Relaxed structures: P213 CoSi(110) on P4/nmm BaZrN2(001)

2 cells of CoSi(110) on 3 of BaZrN2(001), with [001] along [100]; the film is strained by +0.9% and −4.9% in the plane and +1.8% along its normal. The learned potential PET-MAD placed the film on the substrate, for up to three pairs of terminations. DFT then relaxed up to 6 Å on each side of the interface, with the rest of the substrate held and the rest of the film rigid, and the same atoms of each slab alone.

The interface (18 Ba, 32 Co, 36 N, 32 Si and 18 Zr atoms), relaxed in r2SCAN+rVV10:
136
Lattice="4.1627 0 0 0 12.488 0 0 0 50.4" pbc="T T F"
Ba 0.007 2.078 6.88
Ba 0.007 6.241 6.88
Ba 0.007 10.404 6.88
N 2.077 4.157 7.228
N 2.077 8.32 7.228
N 2.077 12.483 7.228
Zr 2.082 4.161 9.204
Zr 2.082 8.323 9.204
Zr 2.082 12.486 9.204
N 2.081 2.079 9.941
N 0.002 4.159 9.938
N 2.081 6.242 9.941
N 0.002 8.322 9.938
N 2.081 10.404 9.941
N 0.002 12.485 9.938
Zr 0 2.081 10.661
Zr 0 6.244 10.661
Zr 0 10.406 10.661
N 0 2.081 12.651
N 0 6.244 12.651
N 0 10.407 12.651
Ba 2.081 0 12.834
Ba 2.081 4.163 12.834
Ba 2.081 8.325 12.834
Ba 0 2.081 15.379
Ba 0 6.244 15.379
Ba 0 10.407 15.379
N 2.081 0 15.561
N 2.081 4.163 15.561
N 2.081 8.325 15.561
Zr 2.081 0 17.553
Zr 2.081 4.163 17.553
Zr 2.081 8.325 17.553
N 0 0 18.287
N 2.081 2.081 18.287
N 0 4.163 18.287
N 2.081 6.244 18.287
N 0 8.325 18.287
N 2.081 10.407 18.287
Zr 0 2.081 19.021
Zr 0 6.244 19.021
Zr 0 10.407 19.021
N 0 2.081 21.012
N 0 6.244 21.012
N 0 10.407 21.012
Ba 2.081 0 21.195
Ba 2.081 4.163 21.195
Ba 2.081 8.325 21.195
Ba 0 2.081 23.74
Ba 0 6.244 23.74
Ba 0 10.407 23.74
N 2.081 0 23.923
N 2.081 4.163 23.923
N 2.081 8.325 23.923
Zr 2.081 0.027 25.888
Zr 2.084 8.284 25.892
Zr 2.087 4.17 25.956
N 2.082 10.404 26.484
N 0 0.058 26.602
N 0.004 8.258 26.567
N 2.085 2.097 26.741
N 2.09 6.218 26.699
N 0.01 4.162 26.759
Zr 4.155 10.377 27.204
Zr 0.005 2.065 27.461
Zr 0.018 6.292 27.47
N 4.121 10.436 29.119
Ba 2.059 12.276 29.289
N 0.06 1.906 29.514
N 0.114 6.444 29.487
Ba 1.971 4.066 29.749
Ba 2.075 8.729 29.805
Si 0.111 1.325 31.238
Si 0.164 6.699 31.251
Si 3.649 10.982 32.021
Co 2.31 0.383 32.116
Co 2.273 6.48 32.222
Si 3.553 4.664 32.334
Co 3.576 8.697 32.789
Co 1.495 10.429 32.761
Co 1.429 4.158 32.92
Co 3.517 2.53 32.979
Si 1.52 8.25 33.45
Si 1.481 1.974 33.556
Co 0.256 0.096 33.695
Co 0.249 6.349 33.754
Si 2.307 11.91 34.235
Si 2.281 5.673 34.355
Si 0.212 10.333 34.581
Si 0.197 4.087 34.727
Si 3.575 1.544 35.217
Si 3.581 7.822 35.193
Co 2.341 9.658 35.184
Co 2.327 3.406 35.269
Co 1.453 0.96 35.916
Co 1.453 7.23 35.925
Co 3.554 11.882 36.145
Co 3.558 5.668 36.199
Co 0.246 3.182 36.829
Si 1.505 5.069 36.835
Co 0.248 9.441 36.776
Si 1.512 11.303 36.796
Si 2.293 2.517 37.421
Si 2.293 8.761 37.421
Si 0.21 0.977 37.807
Si 0.21 7.221 37.807
Co 2.329 0.304 38.384
Si 3.585 4.675 38.383
Co 2.329 6.548 38.384
Si 3.585 10.919 38.383
Co 1.466 4.089 39.035
Co 1.466 10.333 39.035
Co 3.542 2.525 39.281
Co 3.542 8.769 39.281
Co 0.246 0.078 39.937
Co 0.246 6.322 39.937
Si 1.503 1.924 39.981
Si 1.503 8.168 39.981
Si 2.284 5.663 40.551
Si 2.284 11.907 40.551
Si 0.217 4.093 40.913
Si 0.217 10.337 40.913
Co 2.338 3.408 41.44
Co 2.338 9.652 41.44
Si 3.589 1.513 41.665
Si 3.589 7.757 41.665
Co 1.476 0.982 42.205
Co 1.476 7.226 42.205
Co 3.539 5.583 42.356
Co 3.539 11.827 42.356
Co 0.269 3.209 43.012
Co 0.269 9.453 43.012
Si 1.493 5.086 43.074
Si 1.493 11.33 43.074
Si 2.331 2.623 43.61
Si 2.331 8.867 43.61

The strained slab of P213 CoSi(110) alone (32 Co and 32 Si atoms), relaxed in r2SCAN+rVV10:
64
Lattice="4.1627 0 0 0 12.488 0 0 0 25.6" pbc="T T F"
Si 0.268 0.861 6.742
Si 0.268 7.105 6.742
Si 3.583 4.626 7.272
Si 3.583 10.87 7.272
Co 2.363 0.27 7.366
Co 2.363 6.514 7.366
Co 1.46 4.143 8.013
Co 1.46 10.386 8.013
Co 3.563 2.49 8.147
Co 3.563 8.734 8.147
Si 1.524 1.972 8.734
Si 1.524 8.216 8.734
Co 0.27 0.076 8.923
Co 0.27 6.32 8.923
Si 2.312 5.629 9.468
Si 2.312 11.873 9.468
Si 0.216 4.061 9.832
Si 0.216 10.305 9.832
Si 3.592 1.55 10.407
Co 2.342 3.405 10.444
Si 3.592 7.794 10.407
Co 2.342 9.649 10.444
Co 1.469 0.954 11.105
Co 1.469 7.198 11.105
Co 3.567 5.634 11.354
Co 3.567 11.878 11.354
Co 0.262 3.176 11.996
Si 1.52 5.05 12.007
Co 0.262 9.42 11.996
Si 1.52 11.294 12.007
Si 2.306 2.501 12.611
Si 2.306 8.745 12.611
Si 0.223 0.962 12.998
Si 0.223 7.206 12.998
Co 2.342 0.288 13.574
Si 3.598 4.659 13.573
Co 2.342 6.532 13.574
Si 3.598 10.903 13.573
Co 1.479 4.073 14.225
Co 1.479 10.317 14.225
Co 3.555 2.509 14.471
Co 3.555 8.753 14.471
Co 0.26 0.062 15.127
Co 0.26 6.306 15.127
Si 1.516 1.909 15.172
Si 1.516 8.153 15.172
Si 2.297 5.647 15.741
Si 2.297 11.891 15.741
Si 0.23 4.077 16.103
Si 0.23 10.321 16.103
Co 2.351 3.392 16.63
Co 2.351 9.636 16.63
Si 3.602 1.497 16.856
Si 3.602 7.741 16.856
Co 1.489 0.966 17.395
Co 1.489 7.21 17.395
Co 3.552 5.568 17.546
Co 3.552 11.812 17.546
Co 0.282 3.193 18.202
Co 0.282 9.437 18.202
Si 1.506 5.07 18.264
Si 1.506 11.314 18.264
Si 2.344 2.607 18.8
Si 2.344 8.851 18.8
